Relaxed structures: F-43m AlSb(100) on P42/mnm FeGa3(001)

2 cells of AlSb(100) on 1 of FeGa3(001), with [001] along [100]; the film is strained by +0.0% and +0.0% in the plane and +0.1% along its normal. The learned potential PET-MAD placed the film on the substrate, for up to three pairs of terminations. DFT then relaxed up to 6 Å on each side of the interface, with the rest of the substrate held and the rest of the film rigid, and the same atoms of each slab alone.

The interface (16 Al, 14 Fe, 42 Ga and 16 Sb atoms), relaxed in r2SCAN+rVV10:
88
Lattice="6.1677 0 0 0 6.1677 0 0 0 60.48" pbc="T T F"
Ga 5.197 1.046 6.778
Ga 4.296 3.467 6.881
Ga 2.995 6.121 7.914
Ga 0.485 3.198 7.96
Fe 5.194 5.211 8.099
Fe 0.89 0.898 8.239
Ga 5.188 0.991 9.686
Ga 0.973 5.196 9.675
Ga 2.158 2.087 9.806
Ga 4.057 4.047 9.804
Ga 0.004 3.089 11.348
Fe 4.046 2.122 11.373
Fe 2.128 4.041 11.382
Ga 3.091 6.158 11.355
Ga 2.126 2.126 12.907
Ga 4.042 4.042 12.907
Ga 5.21 0.958 13.077
Ga 0.958 5.21 13.077
Ga 3.084 0 14.607
Fe 0.966 0.966 14.607
Ga 0 3.084 14.607
Fe 5.202 5.202 14.607
Ga 5.21 0.958 16.138
Ga 0.958 5.21 16.138
Ga 2.126 2.126 16.307
Ga 4.042 4.042 16.307
Ga 3.084 0 17.838
Fe 4.05 2.118 17.838
Ga 0 3.084 17.838
Fe 2.118 4.05 17.838
Ga 2.126 2.126 19.368
Ga 4.042 4.042 19.368
Ga 5.21 0.958 19.538
Ga 0.958 5.21 19.538
Ga 3.084 0 21.068
Fe 0.966 0.966 21.068
Ga 0 3.084 21.068
Fe 5.202 5.202 21.068
Ga 5.21 0.958 22.599
Ga 0.958 5.21 22.599
Ga 2.126 2.126 22.768
Ga 4.042 4.042 22.768
Fe 4.047 2.116 24.301
Ga 6.162 3.091 24.288
Fe 2.118 4.047 24.301
Ga 3.083 6.164 24.298
Ga 2.089 2.154 25.819
Ga 4.065 4.01 25.839
Ga 5.243 0.971 25.99
Ga 0.947 5.176 26.011
Ga 3.113 0.084 27.384
Fe 0.966 0.928 27.513
Fe 5.194 5.192 27.549
Ga 0.03 3.086 27.628
Ga 5.325 0.954 29.09
Al 0.964 5.199 29.087
Ga 2.176 1.901 29.219
Sb 3.508 4.242 29.33
Al 4.772 2.555 30.952
Sb 0.19 4.561 31.757
Sb 2.755 1.165 31.904
Al 4.623 5.964 33.319
Al 1.54 2.955 33.407
Sb 6.149 1.391 34.917
Sb 3.065 4.475 34.917
Al 4.607 2.933 36.459
Al 1.523 6.017 36.459
Sb 3.065 1.391 38.001
Sb 6.149 4.475 38.001
Al 1.523 2.933 39.543
Al 4.607 6.017 39.543
Sb 6.149 1.391 41.085
Sb 3.065 4.475 41.085
Al 4.607 2.933 42.627
Al 1.523 6.017 42.627
Sb 3.065 1.391 44.169
Sb 6.149 4.475 44.169
Al 1.523 2.933 45.712
Al 4.607 6.017 45.712
Sb 6.149 1.391 47.254
Sb 3.065 4.475 47.254
Al 4.587 2.945 48.793
Al 1.533 6 48.782
Sb 3.069 1.37 50.341
Sb 6.166 4.464 50.341
Al 5.062 0.276 51.737
Al 1.089 2.472 51.736
Sb 6.062 1.473 53.746

The strained slab of F-43m AlSb(100) alone (16 Al and 16 Sb atoms), relaxed in r2SCAN+rVV10:
32
Lattice="6.1677 0 0 0 6.1677 0 0 0 38.4" pbc="T T F"
Sb 2.909 4.321 6.538
Al 4.178 3.401 8.52
Al 1.99 5.589 8.52
Sb 3.099 1.396 9.933
Sb 6.154 4.509 9.933
Al 1.512 2.921 11.481
Al 4.619 6.029 11.508
Sb 6.152 1.39 13.03
Sb 3.069 4.474 13.03
Al 4.611 2.932 14.572
Al 1.527 6.016 14.572
Sb 3.069 1.39 16.114
Sb 6.152 4.474 16.114
Al 1.527 2.932 17.657
Al 4.611 6.016 17.657
Sb 6.152 1.39 19.199
Sb 3.069 4.474 19.199
Al 4.611 2.932 20.741
Al 1.527 6.016 20.741
Sb 3.069 1.39 22.283
Sb 6.152 4.474 22.283
Al 1.527 2.932 23.825
Al 4.611 6.016 23.825
Sb 6.152 1.39 25.367
Sb 3.069 4.474 25.367
Al 4.591 2.944 26.907
Al 1.537 5.999 26.895
Sb 3.072 1.369 28.455
Sb 0.001 4.463 28.454
Al 1.093 2.471 29.85
Al 5.066 0.275 29.851
Sb 6.065 1.472 31.86

The interface (16 Al, 14 Fe, 42 Ga and 16 Sb atoms), relaxed in r2SCAN+rVV10:
88
Lattice="6.1677 0 0 0 6.1677 0 0 0 60.48" pbc="T T F"
Ga 5.197 1.046 7.272
Ga 4.296 3.467 7.376
Ga 2.995 6.121 8.409
Ga 0.485 3.198 8.454
Fe 5.194 5.211 8.593
Fe 0.89 0.898 8.733
Ga 5.188 0.991 10.18
Ga 0.973 5.196 10.17
Ga 2.158 2.087 10.3
Ga 4.057 4.047 10.298
Ga 0.004 3.089 11.843
Ga 3.091 6.158 11.85
Fe 4.046 2.122 11.868
Fe 2.128 4.041 11.876
Ga 2.126 2.126 13.401
Ga 4.042 4.042 13.401
Ga 5.21 0.958 13.571
Ga 0.958 5.21 13.571
Ga 3.084 0 15.102
Fe 0.966 0.966 15.102
Ga 0 3.084 15.102
Fe 5.202 5.202 15.102
Ga 5.21 0.958 16.632
Ga 0.958 5.21 16.632
Ga 2.126 2.126 16.802
Ga 4.042 4.042 16.802
Ga 3.084 0 18.332
Fe 4.05 2.118 18.332
Ga 0 3.084 18.332
Fe 2.118 4.05 18.332
Ga 2.126 2.126 19.862
Ga 4.042 4.042 19.862
Ga 5.21 0.958 20.032
Ga 0.958 5.21 20.032
Ga 3.084 0 21.562
Fe 0.966 0.966 21.562
Ga 0 3.084 21.562
Fe 5.202 5.202 21.562
Ga 5.21 0.958 23.093
Ga 0.958 5.21 23.093
Ga 2.126 2.126 23.263
Ga 4.042 4.042 23.263
Fe 4.045 2.116 24.795
Ga 6.16 3.083 24.803
Fe 2.116 4.045 24.795
Ga 3.084 6.16 24.803
Ga 2.096 2.096 26.264
Ga 4.048 4.047 26.352
Ga 5.139 0.951 26.506
Ga 0.952 5.138 26.505
Fe 0.904 0.902 27.933
Fe 5.247 5.244 28.117
Ga 6.006 3.032 28.189
Ga 3.034 6.002 28.19
Ga 2.273 2.268 29.184
Al 4.005 3.999 29.945
Ga 0.147 0.14 30.066
Sb 5.134 2.053 31.592
Sb 2.059 5.126 31.592
Al 3.558 0.544 33.143
Al 0.554 3.548 33.144
Sb 5.146 5.136 34.641
Sb 2.053 2.042 34.725
Al 0.514 0.506 36.219
Al 3.598 3.59 36.219
Sb 5.14 2.048 37.761
Sb 2.056 5.132 37.761
Al 3.598 0.506 39.303
Al 0.514 3.59 39.303
Sb 2.056 2.048 40.845
Sb 5.14 5.132 40.845
Al 0.514 0.506 42.387
Al 3.598 3.59 42.387
Sb 5.14 2.048 43.929
Sb 2.056 5.132 43.929
Al 3.598 0.506 45.472
Al 0.514 3.59 45.472
Sb 2.056 2.048 47.014
Sb 5.14 5.132 47.014
Al 0.514 0.506 48.556
Al 3.598 3.59 48.556
Sb 5.164 2.018 50.096
Sb 2.026 5.155 50.088
Al 3.584 0.506 51.684
Al 0.508 3.601 51.684
Al 0.503 0.539 52.548
Sb 2.253 2.259 53.268
Sb 4.95 4.955 53.271

The strained slab of F-43m AlSb(100) alone (16 Al and 16 Sb atoms), relaxed in r2SCAN+rVV10:
32
Lattice="6.1677 0 0 0 6.1677 0 0 0 35.84" pbc="T T F"
Sb 5.361 1.818 7
Sb 1.845 5.334 7.002
Al 3.598 3.571 7.376
Al 3.604 0.493 8.634
Al 0.516 3.578 8.634
Sb 2.07 2.045 10.213
Sb 5.138 5.112 10.216
Al 0.521 0.494 11.751
Al 3.605 3.578 11.751
Sb 5.147 2.036 13.293
Sb 2.063 5.119 13.293
Al 3.605 0.494 14.836
Al 0.521 3.578 14.836
Sb 2.063 2.036 16.378
Sb 5.147 5.119 16.378
Al 0.521 0.494 17.92
Al 3.605 3.578 17.92
Sb 5.147 2.036 19.462
Sb 2.063 5.119 19.462
Al 3.605 0.494 21.004
Al 0.521 3.578 21.004
Sb 2.063 2.036 22.546
Sb 5.147 5.119 22.546
Al 0.521 0.494 24.088
Al 3.605 3.578 24.088
Sb 5.171 2.005 25.629
Sb 2.033 5.142 25.62
Al 3.591 0.494 27.217
Al 0.515 3.589 27.216
Al 0.51 0.527 28.081
Sb 2.26 2.246 28.8
Sb 4.957 4.943 28.803

The interface (16 Al, 14 Fe, 42 Ga and 16 Sb atoms), relaxed in r2SCAN+rVV10:
88
Lattice="6.1677 0 0 0 6.1677 0 0 0 60.48" pbc="T T F"
Ga 2.208 2.197 7.277
Ga 3.964 3.948 7.282
Ga 0.009 3.088 8.45
Ga 3.071 6.151 8.459
Fe 0.884 0.885 8.664
Fe 5.279 5.283 8.659
Ga 5.145 1.02 10.133
Ga 1.008 5.152 10.148
Ga 2.113 2.107 10.313
Ga 4.065 4.058 10.319
Fe 4.043 2.126 11.871
Ga 0.001 3.076 11.866
Fe 2.124 4.043 11.874
Ga 3.086 6.166 11.866
Ga 2.126 2.126 13.407
Ga 4.042 4.042 13.407
Ga 5.21 0.958 13.577
Ga 0.958 5.21 13.577
Ga 3.084 0 15.107
Fe 0.966 0.966 15.107
Ga 0 3.084 15.107
Fe 5.202 5.202 15.107
Ga 5.21 0.958 16.638
Ga 0.958 5.21 16.638
Ga 2.126 2.126 16.807
Ga 4.042 4.042 16.807
Ga 3.084 0 18.338
Fe 4.05 2.118 18.338
Ga 0 3.084 18.338
Fe 2.118 4.05 18.338
Ga 2.126 2.126 19.868
Ga 4.042 4.042 19.868
Ga 5.21 0.958 20.038
Ga 0.958 5.21 20.038
Ga 3.084 0 21.568
Fe 0.966 0.966 21.568
Ga 0 3.084 21.568
Fe 5.202 5.202 21.568
Ga 5.21 0.958 23.099
Ga 0.958 5.21 23.099
Ga 2.126 2.126 23.268
Ga 4.042 4.042 23.268
Fe 4.047 2.112 24.795
Ga 6.161 3.075 24.812
Fe 2.112 4.047 24.795
Ga 3.075 6.161 24.812
Ga 2.103 2.104 26.272
Ga 4.037 4.038 26.345
Ga 5.136 0.939 26.522
Ga 0.939 5.137 26.522
Fe 0.92 0.92 27.939
Fe 5.214 5.215 28.099
Ga 6.007 3.028 28.164
Ga 3.027 6.008 28.164
Ga 2.258 2.259 29.23
Ga 3.985 3.987 29.946
Al 0.14 0.142 30.044
Sb 5.083 2.014 31.591
Sb 2.013 5.085 31.59
Al 3.509 0.504 33.143
Al 0.502 3.51 33.143
Sb 5.087 5.089 34.64
Sb 1.991 1.993 34.723
Al 0.454 0.456 36.218
Al 3.538 3.54 36.218
Sb 5.08 1.998 37.76
Sb 1.996 5.082 37.76
Al 3.538 0.456 39.302
Al 0.454 3.54 39.302
Sb 1.996 1.998 40.844
Sb 5.08 5.082 40.844
Al 0.454 0.456 42.386
Al 3.538 3.54 42.386
Sb 5.08 1.998 43.928
Sb 1.996 5.082 43.928
Al 3.538 0.456 45.47
Al 0.454 3.54 45.47
Sb 1.996 1.998 47.013
Sb 5.08 5.082 47.013
Al 0.454 0.456 48.555
Al 3.538 3.54 48.555
Sb 5.049 2.021 50.087
Sb 2.02 5.051 50.095
Al 3.532 0.468 51.682
Al 0.439 3.54 51.683
Al 3.527 3.573 52.547
Sb 1.805 1.821 53.27
Sb 5.276 5.292 53.267
